Relaxed point defects in Na2TaAuO4 (C2/c)

Each is one defect in a periodic cell, named by the atoms that it adds and removes. Nearby atoms may have rearranged, and its site needn't be the most stable one. Unless it was free, the lattice is the bulk crystal's, which may come from another functional.

Na in place of one O atom (Au16Na33O63Ta16, charge -3), loosely relaxed in r2SCAN:
128
Lattice="-0.1867 6.6745 10.8881 -0.1867 -6.6745 10.8881 11.525 -3.3373 5.4228" pbc="T T T"
O 1.584 -0.625 2.158
Au 5.703 -0.867 4.118
Na -0.046 -0.815 4.165
O 3.653 -0.633 4.196
Ta 8.942 -2.4 4.942
O 1.555 0.635 4.863
O 1.463 -2.28 5.165
Ta 2.543 -0.914 5.897
O 7.866 -2.655 6.663
O 3.818 -2.069 6.665
Na -0.101 -2.629 6.786
Na 11.49 -2.472 6.83
Au 5.857 -2.186 6.766
O 3.552 0.691 6.922
Au 5.615 0.839 6.877
Na -0.1 3.991 6.868
O 1.427 -0.654 7.51
Ta 8.959 -4.296 7.684
Na 8.703 -0.824 7.671
O 1.333 -4.445 7.916
O 1.207 2.183 7.899
Ta 2.463 0.915 8.596
Na 2.881 -2.614 8.682
O 9.959 -2.669 8.769
O 3.574 2.256 9.248
O 3.719 -4.621 9.302
O 7.784 -4.032 9.338
Au 5.736 -4.329 9.421
O 7.634 -1.215 9.583
O 3.326 -0.613 9.571
Na -0.144 5.853 9.571
O 1.415 -6.084 10.337
Na 8.627 -5.932 10.315
Ta 8.759 -2.421 10.384
Au 5.836 -0.222 10.439
O 1.317 0.648 10.353
Na 8.556 0.77 10.392
O 1.338 -2.322 10.654
O 1.299 4.386 10.677
O 9.95 -1.136 11.157
Na 2.495 -4.243 11.269
Ta 2.361 -0.823 11.258
O 9.91 -4.132 11.433
Na 2.79 2.515 11.43
Au 4.621 -2.524 11.676
Au 5.503 1.821 12.004
O 7.798 -2.788 12.054
O 3.679 4.577 12.123
Au 5.531 -5.78 12.25
Na 11.341 -2.532 12.243
O 7.549 -5.611 12.321
Na -0.203 -2.615 12.266
Na -0.204 3.905 12.275
O 3.484 -6.003 12.362
O 3.324 0.393 12.469
O 7.83 0.983 12.514
Ta 8.743 -4.31 13.016
O 1.21 -0.793 12.975
Na 8.591 -7.483 13.096
Na 8.676 -0.919 13.077
Ta 8.806 2.358 13.141
O 1.156 2.164 13.288
O 1.244 -4.446 13.355
Na 5.39 -0.623 13.6
O 9.895 -5.637 13.826
Na 2.523 -2.586 14.042
O 10.029 1.148 13.967
Ta 2.426 -5.754 14.054
O 9.758 -2.796 14.145
Ta 2.275 0.82 14.083
Na 2.646 4.102 14.087
O 3.502 2.118 14.689
O 3.602 -4.469 14.784
Au 5.613 -4.259 14.846
O 7.641 -4.085 14.764
Au 5.595 2.335 14.791
O 7.706 2.731 14.774
Na 11.328 -7.387 14.908
O 7.474 -1.277 14.935
Na 11.299 -4.262 14.961
Na 11.356 -0.686 15.016
Na -0.236 2.668 14.967
O 7.522 -7.815 15.114
O 3.266 -0.734 15.056
Na 8.498 -5.906 15.807
Ta 8.609 -2.477 15.756
O 1.187 0.607 15.753
Na 8.508 0.758 15.773
O 1.116 -2.308 16.073
Au 5.877 -0.244 16.304
O 9.777 -1.192 16.535
O 9.877 -7.73 16.583
Ta 2.333 -0.978 16.748
Na 2.479 -4.15 16.78
Na 2.685 2.544 16.796
O 9.709 -4.086 16.879
O 9.784 2.763 16.865
O 7.552 -2.833 17.46
O 3.48 -2.289 17.505
Au 5.485 -2.651 17.578
Au 5.399 1.905 17.58
Na 11.217 -2.548 17.667
Na -0.299 0.826 17.661
O 3.158 0.55 17.768
O 7.44 -5.623 17.853
O 7.827 1.022 17.872
Ta 8.648 -4.327 18.539
Na 8.328 -0.954 18.505
O 1.176 -0.755 18.524
O 9.782 -5.631 19.312
Ta 2.27 0.835 19.432
O 9.995 1.16 19.382
Na 2.399 -2.544 19.508
O 9.654 -2.735 19.558
Au 5.465 -4.17 20.21
O 7.565 -3.964 20.203
Na 11.227 -7.404 20.408
Na 11.202 -4.252 20.418
Au 5.368 -0.942 20.457
O 3.326 -0.705 20.53
O 7.381 -1.183 20.568
Ta 8.605 -2.451 21.275
O 9.772 -1.12 21.956
Ta 2.238 -0.924 22.231
O 9.625 -3.976 22.292
O 7.573 -2.672 23.004
Au 5.54 -2.226 23.163
O 9.677 -2.613 25.094

Na in place of one O atom (Au16Na33O63Ta16, charge -2, atomic moments summing to 0.8 μB), loosely relaxed in r2SCAN:
128
Lattice="-0.1867 6.6745 10.8881 -0.1867 -6.6745 10.8881 11.525 -3.3373 5.4228" pbc="T T T"
O 1.593 -0.639 2.144
Na -0.063 -0.762 4.107
Au 5.68 -0.946 4.2
O 3.624 -0.648 4.242
O 1.492 0.714 4.808
Ta 8.938 -2.438 4.974
O 1.322 -2.206 5.1
Ta 2.489 -0.948 5.894
O 8.049 -2.709 6.642
O 3.495 -2.228 6.679
O 3.549 0.713 6.9
Au 5.799 -1.699 7.009
Ta 8.994 -4.283 7.628
O 1.432 -0.564 7.582
Na 8.648 -0.821 7.67
O 1.306 -4.468 7.916
O 1.299 2.254 7.925
Ta 2.491 0.942 8.569
Na 2.833 -2.633 8.705
O 9.96 -2.609 8.768
O 3.706 -4.617 9.331
O 7.816 -3.979 9.294
O 3.682 2.198 9.338
Au 5.748 -4.306 9.37
Na -0.162 -0.93 9.496
Na -0.158 5.778 9.503
Au 5.609 -0.867 9.625
O 3.555 -0.6 9.59
O 7.611 -1.117 9.713
O 1.409 -6.12 10.317
Na 8.586 -5.891 10.288
O 1.448 0.584 10.324
Ta 8.79 -2.437 10.396
Na 8.579 0.786 10.375
O 1.286 4.369 10.639
O 1.483 -2.284 10.661
O 9.937 -1.106 11.158
Na 2.638 -4.247 11.308
Ta 2.516 -0.844 11.288
O 9.88 -4.048 11.402
Na 2.658 2.529 11.39
O 7.762 -2.771 12.045
Au 4.703 -2.332 11.982
Na 11.336 -5.996 12.127
O 3.641 4.45 12.062
Na -0.169 -5.811 12.194
Au 5.535 -5.819 12.243
Na -0.189 -2.688 12.186
Na 11.397 0.671 12.215
Au 5.537 0.906 12.25
O 7.548 -5.584 12.317
Na 11.348 -2.477 12.257
O 3.504 -6.08 12.367
O 3.508 0.622 12.372
O 7.537 1.146 12.39
Ta 8.726 -4.276 13.019
Na 8.477 -0.823 13.01
O 1.438 -0.705 12.953
Na 8.464 -7.499 13.073
Ta 8.776 2.415 13.105
O 1.272 -4.435 13.289
O 1.189 2.154 13.292
O 9.89 -5.616 13.79
O 9.889 1.062 13.823
Ta 2.397 -5.762 14.052
O 9.789 -2.772 14.129
Na 2.539 -2.576 14.076
Ta 2.336 0.87 14.117
Na 2.601 4.129 14.076
O 7.646 -4.025 14.747
O 3.547 2.178 14.697
Na 11.23 -7.432 14.77
O 3.611 -4.489 14.755
Au 5.615 -4.243 14.793
Au 5.59 2.515 14.757
O 7.678 2.718 14.755
Na 5.455 -0.802 14.861
Na 11.296 -0.652 14.925
Na -0.252 2.736 14.93
O 7.582 -1.164 15.019
O 7.517 -7.858 15.117
O 3.286 -0.684 15.093
O 1.206 0.649 15.716
Na 8.452 0.77 15.731
Na 8.481 -5.909 15.77
Ta 8.667 -2.429 15.75
O 1.114 -2.279 16.023
O 9.914 -7.744 16.494
O 9.876 -1.209 16.56
Na 2.436 -4.166 16.725
Ta 2.332 -0.999 16.783
Na 2.569 2.52 16.786
O 9.902 2.681 16.795
O 9.773 -4.101 16.875
O 7.585 -2.831 17.424
Au 5.503 -2.756 17.485
O 3.483 -2.357 17.453
Au 5.444 2.386 17.453
Na 11.3 -2.571 17.639
Na 11.264 0.61 17.627
Na -0.288 0.804 17.634
Au 5.418 -5.688 17.707
O 7.445 -5.572 17.807
Au 5.62 -0.147 17.785
O 3.111 0.58 17.751
O 7.88 1.047 17.772
Ta 8.685 -4.323 18.503
Na 8.436 -0.912 18.496
O 1.18 -0.808 18.492
O 9.809 -5.637 19.273
O 9.994 1.151 19.378
O 9.641 -2.753 19.542
Na 2.49 -2.564 19.518
Ta 2.279 0.856 19.455
O 7.552 -4.008 20.208
Au 5.513 -4.22 20.322
Na 11.221 -7.447 20.354
Na 11.202 -4.233 20.414
Au 5.382 -0.91 20.488
O 3.327 -0.707 20.534
O 7.407 -1.168 20.563
Ta 8.599 -2.448 21.25
O 9.774 -1.147 21.959
Ta 2.238 -0.957 22.218
O 9.615 -4.009 22.275
O 7.513 -2.724 22.931
Au 5.465 -2.488 23.032
O 9.619 -2.731 24.969

Na in place of one Ta atom (Au16Na33O64Ta15, charge -4), loosely relaxed in r2SCAN:
128
Lattice="-0.1867 6.6745 10.8881 -0.1867 -6.6745 10.8881 11.525 -3.3373 5.4228" pbc="T T T"
O 1.421 -0.9 1.976
Na 0.093 -0.794 3.934
Au 5.677 -0.923 4.17
O 3.689 -0.786 4.368
Ta 8.879 -2.417 4.94
O 1.37 -2.292 5.194
O 1.424 0.561 5.194
Ta 2.505 -0.877 5.855
O 7.783 -2.687 6.626
Au 5.701 -2.45 6.773
O 3.7 -2.209 6.761
Na -0.108 0.792 6.837
Na -0.087 3.925 6.819
Na 0.02 -2.651 6.936
Au 5.633 0.842 6.858
O 3.606 0.595 7.014
Ta 8.841 -4.252 7.662
Na 8.68 -0.786 7.651
O 1.487 -0.692 7.739
O 1.333 -4.449 7.933
O 1.325 2.208 7.909
Ta 2.471 0.876 8.629
O 9.851 -2.721 8.701
Na 2.751 -2.531 8.726
O 7.742 -3.968 9.348
O 3.692 2.165 9.335
O 3.673 -4.484 9.414
Au 5.689 -4.208 9.46
Na -0.159 -0.823 9.528
Na -0.133 5.792 9.481
Au 5.605 -0.845 9.622
Na -0.085 2.665 9.577
Na 0.023 -4.04 9.725
O 7.628 -1.128 9.681
O 3.561 -0.608 9.74
O 1.391 -6.082 10.268
Na 8.593 0.816 10.34
Na 8.562 -5.854 10.374
Ta 8.827 -2.412 10.385
O 1.422 0.668 10.356
O 1.326 4.349 10.479
O 1.27 -2.17 10.601
O 9.978 -1.105 11.116
Na 2.638 2.514 11.334
O 9.799 -3.97 11.42
Ta 2.431 -0.918 11.385
Na 2.685 -4.21 11.603
O 3.595 -6.224 12.073
O 7.717 -2.692 12.071
O 3.651 -2.164 12.066
O 3.615 4.351 12.061
Au 5.555 -5.865 12.233
Au 5.656 -2.471 12.186
Na -0.151 4.062 12.214
Na -0.092 -5.772 12.274
Na -0.198 -2.625 12.314
Au 5.523 0.879 12.311
O 7.565 -5.534 12.417
O 3.482 0.662 12.425
O 7.548 1.141 12.367
Na 8.539 -7.47 13.088
Ta 8.751 -4.258 13.111
O 1.072 -4.156 13.15
Na 8.517 -0.79 13.068
O 1.355 -0.589 13.052
Ta 8.741 2.418 13.089
O 1.213 2.25 13.362
O 9.92 -5.551 13.846
O 9.889 1.095 13.81
Na 2.55 -5.735 14.064
O 9.798 -2.655 14.141
Na 2.479 -2.626 14.063
Ta 2.373 0.945 14.103
Na 2.623 4.167 14.094
O 7.732 -3.954 14.798
O 3.576 2.215 14.817
O 7.641 2.686 14.772
Au 5.636 -4.068 14.909
Au 5.59 2.473 14.884
O 3.732 -4.13 14.958
Au 5.463 -0.888 15.008
Na -0.22 2.761 15.021
O 7.507 -7.832 15.078
Na 0.06 -4.267 15.055
O 7.509 -1.114 15.091
O 3.411 -0.622 15.112
Na 8.427 -5.888 15.787
Ta 8.703 -2.387 15.804
O 1.299 0.655 15.759
Na 8.45 0.811 15.808
O 1.158 -2.219 16.103
O 9.822 -7.774 16.533
O 9.855 -1.074 16.554
Na 2.621 -4.222 16.788
Ta 2.35 -0.946 16.808
O 9.714 -3.936 16.873
Na 2.603 2.583 16.864
O 9.695 2.694 16.859
O 7.607 -2.653 17.499
Au 5.542 -2.452 17.594
O 3.523 -2.198 17.561
Na 11.3 -2.457 17.68
Na -0.284 0.867 17.674
Au 5.424 0.887 17.741
O 7.465 -5.535 17.814
O 3.382 0.652 17.811
O 7.446 1.149 17.84
O 1.254 -0.621 18.445
Ta 8.618 -4.232 18.529
Na 8.419 -0.777 18.532
O 9.749 -5.507 19.296
O 9.801 1.103 19.274
Na 2.51 -2.59 19.55
O 9.654 -2.663 19.59
Ta 2.329 0.896 19.558
O 7.544 -3.941 20.232
Au 5.497 -4.205 20.313
Na 11.267 -4.215 20.37
Au 5.36 -0.886 20.409
O 3.321 -0.693 20.407
O 7.398 -1.112 20.557
Ta 8.593 -2.387 21.261
O 9.749 -1.088 22.012
O 9.611 -3.959 22.298
Ta 2.246 -0.953 22.297
O 7.505 -2.69 22.948
Au 5.439 -2.498 23.014
O 9.565 -2.726 25.026

Na in place of one Ta atom (Au16Na33O64Ta15, charge -3, atomic moments summing to 0.9 μB), loosely relaxed in r2SCAN:
128
Lattice="-0.1867 6.6745 10.8881 -0.1867 -6.6745 10.8881 11.525 -3.3373 5.4228" pbc="T T T"
O 1.427 -0.893 1.977
Na 0.084 -0.813 3.948
Au 5.694 -0.924 4.184
O 3.706 -0.791 4.377
Ta 8.896 -2.414 4.946
O 1.376 -2.296 5.197
O 1.43 0.557 5.183
Ta 2.508 -0.887 5.86
O 7.79 -2.687 6.624
Au 5.712 -2.458 6.767
O 3.713 -2.209 6.759
Na -0.11 0.78 6.837
Na -0.097 3.93 6.822
Na 0.014 -2.653 6.936
Au 5.628 0.843 6.866
O 3.607 0.608 7.004
Na 8.665 -0.785 7.646
Ta 8.844 -4.253 7.662
O 1.495 -0.694 7.735
O 1.341 -4.453 7.93
O 1.321 2.202 7.909
Ta 2.473 0.876 8.629
O 9.864 -2.714 8.703
Na 2.756 -2.535 8.719
O 7.748 -3.961 9.345
O 3.692 2.164 9.333
O 3.686 -4.486 9.405
Au 5.697 -4.199 9.454
Na -0.163 -0.833 9.531
Na -0.129 5.794 9.485
Au 5.608 -0.846 9.611
Na -0.09 2.669 9.576
Na 0.015 -4.051 9.7
O 7.627 -1.126 9.677
O 3.565 -0.613 9.736
O 1.4 -6.074 10.274
Na 8.592 0.816 10.346
Na 8.557 -5.857 10.371
Ta 8.826 -2.409 10.383
O 1.423 0.658 10.353
O 1.33 4.352 10.48
O 1.275 -2.186 10.615
O 9.978 -1.106 11.119
Na 2.639 2.515 11.332
O 9.786 -3.97 11.425
Ta 2.436 -0.913 11.377
Na 2.718 -4.204 11.571
O 3.59 -6.217 12.083
O 7.706 -2.686 12.069
O 3.655 -2.16 12.072
O 3.62 4.353 12.061
Au 5.549 -5.874 12.221
Au 5.659 -2.448 12.16
Na -0.15 4.065 12.216
Na -0.083 -5.784 12.283
Na -0.182 -2.622 12.32
Au 5.523 0.887 12.304
O 7.548 -5.532 12.416
O 3.481 0.66 12.421
O 7.545 1.147 12.372
O 1.357 -0.597 13.049
Na 8.532 -7.467 13.09
Ta 8.736 -4.257 13.107
Na 8.511 -0.787 13.07
Ta 8.739 2.421 13.095
O 1.133 -4.155 13.181
O 1.214 2.247 13.363
O 9.903 -5.546 13.847
O 9.886 1.098 13.814
Na 2.554 -5.802 14.068
O 9.773 -2.67 14.147
Na 2.478 -2.55 14.066
Ta 2.379 0.949 14.099
Na 2.628 4.167 14.094
O 7.677 -3.953 14.795
O 3.584 2.213 14.813
O 7.646 2.697 14.78
O 3.687 -4.12 14.941
Au 5.597 -4.061 14.894
Au 5.596 2.479 14.883
Au 5.467 -0.85 15.01
Na -0.221 2.76 15.019
O 7.524 -7.818 15.097
Na 0.053 -4.275 15.079
O 7.498 -1.114 15.097
O 3.419 -0.621 15.113
Na 8.446 -5.876 15.796
Ta 8.7 -2.383 15.809
O 1.308 0.645 15.761
Na 8.452 0.814 15.809
O 1.158 -2.221 16.098
O 9.851 -7.776 16.555
O 9.847 -1.075 16.556
Na 2.57 -4.225 16.792
Ta 2.344 -0.938 16.809
O 9.7 -3.932 16.87
Na 2.61 2.58 16.862
O 9.705 2.697 16.863
O 7.587 -2.662 17.494
O 3.526 -2.218 17.528
Au 5.536 -2.46 17.577
Na 11.297 -2.458 17.684
Na -0.287 0.867 17.68
Au 5.429 0.89 17.739
O 7.451 -5.529 17.814
O 3.39 0.642 17.812
O 7.449 1.152 17.84
O 1.262 -0.626 18.447
Ta 8.617 -4.233 18.537
Na 8.414 -0.778 18.533
O 9.756 -5.517 19.282
O 9.802 1.104 19.277
Na 2.514 -2.59 19.543
O 9.645 -2.671 19.584
Ta 2.337 0.897 19.556
O 7.539 -3.948 20.231
Au 5.495 -4.207 20.311
Na 11.253 -4.207 20.386
Au 5.36 -0.894 20.409
O 3.326 -0.695 20.41
O 7.39 -1.119 20.557
Ta 8.59 -2.388 21.266
O 9.746 -1.09 22.009
O 9.608 -3.957 22.3
Ta 2.251 -0.959 22.293
O 7.503 -2.688 22.95
Au 5.44 -2.501 23.013
O 9.57 -2.72 25.029

Ta in place of one O atom (Au16Na32O63Ta17, charge +1), loosely relaxed in r2SCAN:
128
Lattice="-0.1867 6.6745 10.8881 -0.1867 -6.6745 10.8881 11.525 -3.3373 5.4228" pbc="T T T"
O 1.589 -0.644 2.154
Au 5.682 -0.897 4.144
O 3.641 -0.646 4.239
Ta 8.907 -2.426 4.934
O 1.528 0.607 4.892
O 1.383 -2.257 5.188
Ta 2.543 -0.952 5.913
O 7.776 -2.748 6.613
O 3.75 -2.209 6.638
Au 5.749 -2.513 6.691
Na 11.479 -2.498 6.815
Au 5.624 0.832 6.835
O 3.583 0.606 6.941
O 1.484 -0.663 7.607
Ta 8.85 -4.252 7.68
Na 8.478 -0.856 7.673
O 1.389 -4.474 7.921
O 1.319 2.222 7.856
Ta 2.478 0.927 8.587
O 9.821 -2.713 8.704
Na 2.805 -2.492 8.708
O 3.699 2.223 9.189
O 3.716 -4.428 9.39
O 7.753 -4.006 9.38
Au 5.732 -4.202 9.469
Na 11.415 -4.157 9.551
Na -0.09 2.696 9.582
O 7.501 -1.191 9.739
O 3.411 -0.572 9.802
Au 5.475 -0.859 9.874
O 1.496 -6.02 10.33
O 1.286 0.74 10.263
Na 8.573 0.735 10.321
Na 8.532 -5.899 10.39
Ta 8.722 -2.445 10.456
O 1.272 -2.339 10.683
O 1.387 4.436 10.658
O 9.956 -1.164 11.106
Ta 2.053 -0.762 11.337
Na 2.994 2.661 11.277
Na 2.607 -4.129 11.403
O 9.847 -4.085 11.434
Au 5.78 1.416 11.814
Au 5.175 -2.983 12.124
O 7.792 -2.746 12.12
O 3.744 4.571 12.129
Na 11.377 -5.965 12.235
Na 11.388 -2.538 12.215
Na 11.374 0.522 12.197
Na -0.195 4.063 12.236
Au 5.531 -5.815 12.339
O 3.495 -6.006 12.421
O 7.532 -5.582 12.416
O 3.101 0.783 12.354
O 8.005 0.977 12.388
Ta 4.5 -0.595 12.703
Na 8.536 -7.495 13.105
Ta 8.729 -4.285 13.094
O 1.153 -0.643 13.087
Ta 8.909 2.346 13.136
Na 8.594 -0.913 13.167
O 1.227 -4.464 13.37
O 1.074 2.357 13.457
O 9.883 -5.609 13.862
O 10.121 1.15 13.976
Ta 2.404 -5.754 14.113
Na 2.448 -2.624 14.104
Ta 2.212 1.056 14.098
Na 2.663 4.161 14.107
O 9.783 -2.739 14.173
O 3.62 -0.677 14.509
Au 5.639 2.377 14.733
O 7.713 2.659 14.743
O 3.584 -4.478 14.832
O 7.651 -3.965 14.811
O 3.559 2.157 14.773
Na 11.311 -7.411 14.917
Au 5.607 -4.18 14.891
Na 11.31 -4.241 14.881
O 7.494 -7.857 15.107
Au 5.61 -0.853 15.136
O 7.584 -1.123 15.218
Na 8.404 -5.904 15.794
O 1.426 0.544 15.822
Na 8.552 0.803 15.843
Ta 8.767 -2.461 15.858
O 1.237 -2.248 16.081
O 9.824 -7.776 16.61
O 9.885 -1.121 16.584
Na 2.622 -4.137 16.839
O 9.728 -4.004 16.901
Ta 2.286 -0.939 16.93
Na 2.629 2.542 16.85
O 9.732 2.696 16.892
O 7.623 -2.736 17.534
O 3.601 -2.162 17.467
Na 11.155 -6.064 17.621
Au 5.595 -2.474 17.583
O 7.439 -5.566 17.843
Na 11.138 -2.411 17.84
O 3.412 0.618 17.829
Na -0.296 0.892 17.757
Au 5.46 0.865 17.76
O 7.454 1.136 17.852
Na 8.36 -0.809 18.543
O 1.299 -0.719 18.519
Ta 8.627 -4.299 18.577
O 9.77 -5.618 19.312
O 9.811 1.1 19.287
O 9.681 -2.732 19.611
Na 2.55 -2.523 19.552
Ta 2.398 0.958 19.574
Au 5.525 -4.146 20.179
O 7.572 -3.975 20.249
Na 11.13 -7.452 20.294
Na 11.228 -4.253 20.44
Na 11.137 -0.415 20.427
Au 5.438 -0.889 20.486
Na -0.282 -0.801 20.505
O 7.435 -1.174 20.598
O 3.397 -0.626 20.557
Ta 8.669 -2.426 21.308
O 9.784 -1.078 22.031
O 9.747 -3.92 22.319
Ta 2.314 -0.901 22.28
O 7.59 -2.757 22.988
Au 5.568 -2.424 23.102
O 9.686 -2.629 25.113

Ta in place of one O atom (Au16Na32O63Ta17, charge +3), loosely relaxed in r2SCAN:
128
Lattice="-0.1867 6.6745 10.8881 -0.1867 -6.6745 10.8881 11.525 -3.3373 5.4228" pbc="T T T"
O 1.581 -0.676 2.145
Au 5.681 -0.889 4.156
O 3.645 -0.663 4.247
O 1.542 0.594 4.898
Ta 8.876 -2.41 4.971
O 1.387 -2.266 5.191
Ta 2.537 -0.962 5.911
O 7.774 -2.699 6.637
O 3.753 -2.208 6.64
Au 5.747 -2.482 6.717
Na 11.491 -2.517 6.782
Au 5.647 0.854 6.856
O 3.613 0.622 6.952
O 1.513 -0.654 7.632
Ta 8.844 -4.229 7.706
Na 8.462 -0.824 7.725
O 1.374 -4.502 7.904
O 1.377 2.227 7.879
Ta 2.524 0.923 8.57
O 9.811 -2.686 8.73
Na 2.773 -2.536 8.676
O 3.724 2.16 9.335
O 3.705 -4.455 9.371
Au 5.719 -4.214 9.424
O 7.731 -3.957 9.388
Na 11.417 -4.154 9.549
Na -0.138 2.655 9.527
Na -0.141 5.821 9.553
O 7.514 -1.125 9.818
O 3.489 -0.651 9.797
Au 5.525 -0.884 9.88
O 1.465 -6.053 10.313
O 1.355 0.712 10.301
Na 8.516 -5.869 10.386
Na 8.601 0.791 10.389
Ta 8.743 -2.425 10.495
O 1.32 4.427 10.621
O 1.303 -2.317 10.704
O 9.958 -1.117 11.133
Ta 2.159 -0.785 11.284
Na 2.613 2.619 11.303
Na 2.553 -4.196 11.385
O 9.82 -4.031 11.439
Au 5.135 -3.177 12.036
Au 5.675 1.508 12.061
O 3.685 4.468 12.06
Na 11.323 -5.95 12.189
O 7.777 -2.693 12.153
Na 11.397 -2.519 12.235
Na 11.39 0.549 12.171
O 3.53 0.797 12.288
O 3.498 -6.081 12.409
Au 5.538 -5.903 12.356
O 7.52 -5.553 12.427
O 7.659 1.137 12.407
Ta 4.628 -0.81 12.742
O 1.338 -0.514 13.034
Na 8.525 -7.453 13.111
Ta 8.703 -4.247 13.117
Ta 8.838 2.439 13.136
Na 8.538 -0.795 13.15
O 1.233 -4.498 13.356
O 1.232 2.318 13.389
O 9.97 1.116 13.848
O 9.872 -5.575 13.858
Ta 2.409 -5.788 14.1
Na 2.42 -2.677 14.1
Ta 2.347 1.016 14.08
Na 2.706 4.152 14.098
O 9.796 -2.707 14.189
O 3.668 -0.785 14.452
Na 11.265 -7.429 14.844
O 3.595 -4.508 14.8
O 7.647 -3.927 14.828
O 3.65 2.14 14.787
O 7.688 2.693 14.793
Au 5.607 -4.179 14.894
Na 11.306 -4.231 14.903
Au 5.66 2.444 14.886
O 7.491 -7.832 15.124
O 7.621 -1.073 15.25
Au 5.646 -0.838 15.192
Na 8.392 -5.876 15.805
O 1.523 0.539 15.762
Ta 8.788 -2.434 15.873
Na 8.553 0.84 15.863
O 1.248 -2.234 16.049
O 9.851 -7.781 16.571
O 9.918 -1.106 16.607
Na 2.622 -4.158 16.8
O 9.751 -3.989 16.913
Ta 2.306 -0.965 16.946
Na 2.628 2.534 16.85
O 9.709 2.704 16.899
O 7.633 -2.726 17.543
O 3.601 -2.202 17.483
Na 11.123 -6.098 17.571
Au 5.604 -2.499 17.594
Na 11.281 0.758 17.639
Na 11.189 -2.413 17.838
O 3.411 0.591 17.826
Au 5.456 0.86 17.764
O 7.451 -5.547 17.857
O 7.438 1.175 17.869
Na 8.36 -0.777 18.521
O 1.278 -0.746 18.501
Ta 8.646 -4.283 18.582
O 9.799 -5.597 19.312
O 9.803 1.121 19.302
O 9.683 -2.717 19.617
Na 2.613 -2.568 19.571
Ta 2.378 0.933 19.569
Na 11.111 -7.474 20.266
Au 5.534 -4.194 20.26
O 7.564 -3.972 20.26
Na 11.242 -4.222 20.437
Na 11.184 -0.461 20.37
Au 5.416 -0.874 20.459
O 3.377 -0.647 20.547
O 7.415 -1.142 20.566
Ta 8.631 -2.388 21.284
O 9.786 -1.08 22.007
O 9.669 -3.936 22.327
Ta 2.277 -0.938 22.256
O 7.542 -2.684 22.978
Au 5.517 -2.369 23.055
Na 11.21 -2.46 23.15
O 9.613 -2.681 25.065

Ta in place of one O atom (Au16Na32O63Ta17, charge +5), loosely relaxed in r2SCAN:
128
Lattice="-0.1867 6.6745 10.8881 -0.1867 -6.6745 10.8881 11.525 -3.3373 5.4228" pbc="T T T"
O 1.579 -0.67 2.151
Au 5.648 -0.881 4.121
O 3.627 -0.615 4.233
Ta 8.845 -2.43 4.944
O 1.516 0.623 4.896
O 1.389 -2.255 5.178
Ta 2.522 -0.941 5.891
O 7.768 -2.71 6.624
O 3.756 -2.168 6.614
Au 5.746 -2.45 6.703
Na -0.114 0.827 6.791
Na -0.084 3.903 6.772
O 3.61 0.685 6.926
Na 8.565 -0.821 7.638
O 1.522 -0.637 7.63
Ta 8.87 -4.186 7.731
O 1.368 -4.457 7.929
O 1.357 2.217 7.95
Ta 2.565 0.928 8.547
Na 2.761 -2.554 8.629
O 9.824 -2.69 8.723
O 7.697 -3.905 9.403
Na -0.124 -0.938 9.394
Na 11.297 -0.83 9.389
O 3.725 2.154 9.4
O 3.68 -4.44 9.452
Au 5.671 -4.125 9.547
Au 5.727 2.407 9.49
Na 11.409 -4.157 9.564
Au 5.614 -0.863 9.631
O 7.602 -1.065 9.684
O 3.576 -0.64 9.691
O 1.438 -6.071 10.318
Na 8.469 -5.884 10.321
O 1.43 0.601 10.395
Na 8.703 0.771 10.376
Ta 8.714 -2.382 10.466
O 1.326 4.419 10.643
O 1.435 -2.277 10.71
O 9.96 -1.117 11.139
Ta 2.4 -0.81 11.246
Na 2.477 -4.227 11.392
O 9.812 -4.035 11.421
Na 2.671 2.581 11.378
Au 4.938 -2.721 11.959
Na 11.288 -5.981 12.15
O 7.723 -2.683 12.085
Au 5.709 1.067 12.093
O 3.694 4.452 12.083
Au 5.47 -5.738 12.29
O 7.685 1.166 12.315
Na -0.162 4.267 12.297
O 3.461 -6.039 12.396
O 7.465 -5.51 12.36
O 3.747 0.38 12.525
Ta 8.688 -4.246 13.022
O 1.508 -0.612 13.019
Na 8.4 -7.447 13.069
Na 8.636 -0.779 13.088
Ta 8.859 2.449 13.098
O 1.173 -4.492 13.331
O 1.278 2.218 13.337
Ta 5.004 -0.879 13.704
O 9.808 -5.567 13.837
O 9.968 1.106 13.827
Ta 2.358 -5.771 14.081
Na 2.286 -2.643 14.098
Ta 2.342 0.927 14.134
Na 2.761 4.119 14.126
O 9.748 -2.735 14.157
O 6.756 -1.122 14.299
O 3.526 -4.436 14.743
Na 11.162 -7.468 14.754
Au 5.508 -4.083 14.802
O 7.549 -3.861 14.78
O 3.667 2.081 14.775
Au 5.671 2.376 14.832
O 7.69 2.664 14.757
O 3.555 -0.839 14.937
Na 11.321 -0.602 14.957
O 7.446 -7.874 15.091
Na 8.323 -5.926 15.74
O 1.447 0.593 15.79
Na 8.637 0.904 15.848
Ta 8.801 -2.698 15.868
O 1.263 -2.204 16.107
Au 6.099 -0.324 16.117
O 9.594 -1.089 16.425
O 9.817 -7.789 16.529
Na 2.596 -4.125 16.781
O 9.818 -4.001 16.816
Na 2.621 2.555 16.847
Ta 2.407 -0.962 16.911
O 9.693 2.695 16.899
Na 11.2 -6.125 17.538
O 7.615 -2.804 17.484
Na 11.309 -9.189 17.601
Au 5.584 -2.624 17.625
O 3.607 -2.23 17.569
Au 5.468 -5.794 17.717
Na 11.251 -2.429 17.735
Na -0.248 0.87 17.661
O 7.47 -5.557 17.827
O 3.427 0.666 17.879
O 7.41 1.189 18.009
Au 5.417 1.06 18.074
Na 8.379 -0.806 18.506
O 1.35 -0.67 18.495
Ta 8.615 -4.301 18.638
O 9.845 -5.577 19.252
O 9.804 1.127 19.298
O 9.665 -2.715 19.561
Na 2.594 -2.563 19.607
Ta 2.334 0.944 19.589
O 7.58 -4.047 20.272
Na 11.219 -0.508 20.341
Na -0.297 -0.859 20.389
Na 11.24 -4.222 20.475
O 7.399 -1.195 20.544
Au 5.405 -0.91 20.49
O 3.382 -0.633 20.576
Ta 8.648 -2.39 21.28
O 9.782 -1.076 21.984
O 9.7 -3.934 22.298
Ta 2.305 -0.951 22.265
O 7.547 -2.714 22.941
Au 5.511 -2.496 23.042
O 9.596 -2.696 25.036
